Relaxed crystal structures

HfS2Br2 (C2/m), relaxed in r2SCAN+D4:
{"group": "C2/m", "cell": {"a": 6.707, "b": 12.021, "c": 7.004, "beta": 110.47}, "sites": [["Hf", "4g", 0, 0.1399, 0], ["S", "4i", 0.1311, 0, 0.3029], ["S", "4i", 0.3104, 0, 0.1153], ["Br", "8j", 0.2331, 0.2086, 0.7597]]}

HgHfS2 (R-3m), relaxed in r2SCAN+D4:
{"group": "R-3m", "cell": {"a": 3.608, "c": 26.645}, "sites": [["Hg", "3a", 0, 0, 0], ["Hf", "3b", 0, 0, 0.5], ["S", "6c", 0, 0, 0.2212]]}

HfZrSeS5 (Pm), relaxed in r2SCAN+D4:
{"group": "Pm", "cell": {"a": 5.139, "b": 3.64, "c": 9.292, "beta": 97.88}, "sites": [["Hf", "1a", 0, 0, 0], ["Zr", "1b", 0.4267, 0.5, 0.6998], ["Se", "1a", 0.1709, 0, 0.5073], ["S", "1a", 0.4753, 0, 0.9028], ["S", "1a", 0.6064, 0, 0.5398], ["S", "1b", 0.2449, 0.5, 0.1668], ["S", "1b", 0.8415, 0.5, 0.1692], ["S", "1b", 0.9517, 0.5, 0.8006]]}

Hf2Se3S3 (Pm), relaxed in r2SCAN+D4:
{"group": "Pm", "cell": {"a": 5.318, "b": 3.674, "c": 9.383, "beta": 97.9}, "sites": [["Hf", "1a", 0, 0, 0], ["Hf", "1b", 0.4252, 0.5, 0.6809], ["Se", "1a", 0.1727, 0, 0.4989], ["Se", "1a", 0.4747, 0, 0.896], ["Se", "1b", 0.9497, 0.5, 0.7856], ["S", "1a", 0.5959, 0, 0.5258], ["S", "1b", 0.2367, 0.5, 0.1614], ["S", "1b", 0.8456, 0.5, 0.1638]]}

HfZrS6 (Pm), relaxed in r2SCAN+D4:
{"group": "Pm", "cell": {"a": 5.134, "b": 3.62, "c": 9.064, "beta": 97.35}, "sites": [["Hf", "1a", 0, 0, 0], ["Zr", "1b", 0.4309, 0.5, 0.6928], ["S", "1a", 0.1887, 0, 0.5192], ["S", "1a", 0.4781, 0, 0.9013], ["S", "1a", 0.5908, 0, 0.5172], ["S", "1b", 0.2426, 0.5, 0.1712], ["S", "1b", 0.8387, 0.5, 0.1734], ["S", "1b", 0.9537, 0.5, 0.7947]]}

HfS2Cl2 (C2/m), relaxed in r2SCAN+D4:
{"group": "C2/m", "cell": {"a": 6.353, "b": 11.814, "c": 6.681, "beta": 111.09}, "sites": [["Hf", "4g", 0, 0.1432, 0], ["S", "4i", 0.1409, 0, 0.3186], ["S", "4i", 0.3284, 0, 0.1216], ["Cl", "8j", 0.2267, 0.2134, 0.7633]]}

HfS2I2 (C2/m), relaxed in r2SCAN+D4:
{"group": "C2/m", "cell": {"a": 7.286, "b": 12.293, "c": 7.547, "beta": 109.94}, "sites": [["Hf", "4g", 0, 0.1356, 0], ["S", "4i", 0.117, 0, 0.2807], ["S", "4i", 0.2856, 0, 0.1087], ["I", "8j", 0.2596, 0.2987, 0.2408]]}

HfSeS (P3m1), relaxed in r2SCAN+D4:
{"group": "P3m1", "cell": {"a": 3.698, "c": 6.14}, "sites": [["Hf", "1a", 0, 0, 0], ["Se", "1b", "1/3", "2/3", 0.2613], ["S", "1c", "2/3", "1/3", 0.7749]]}
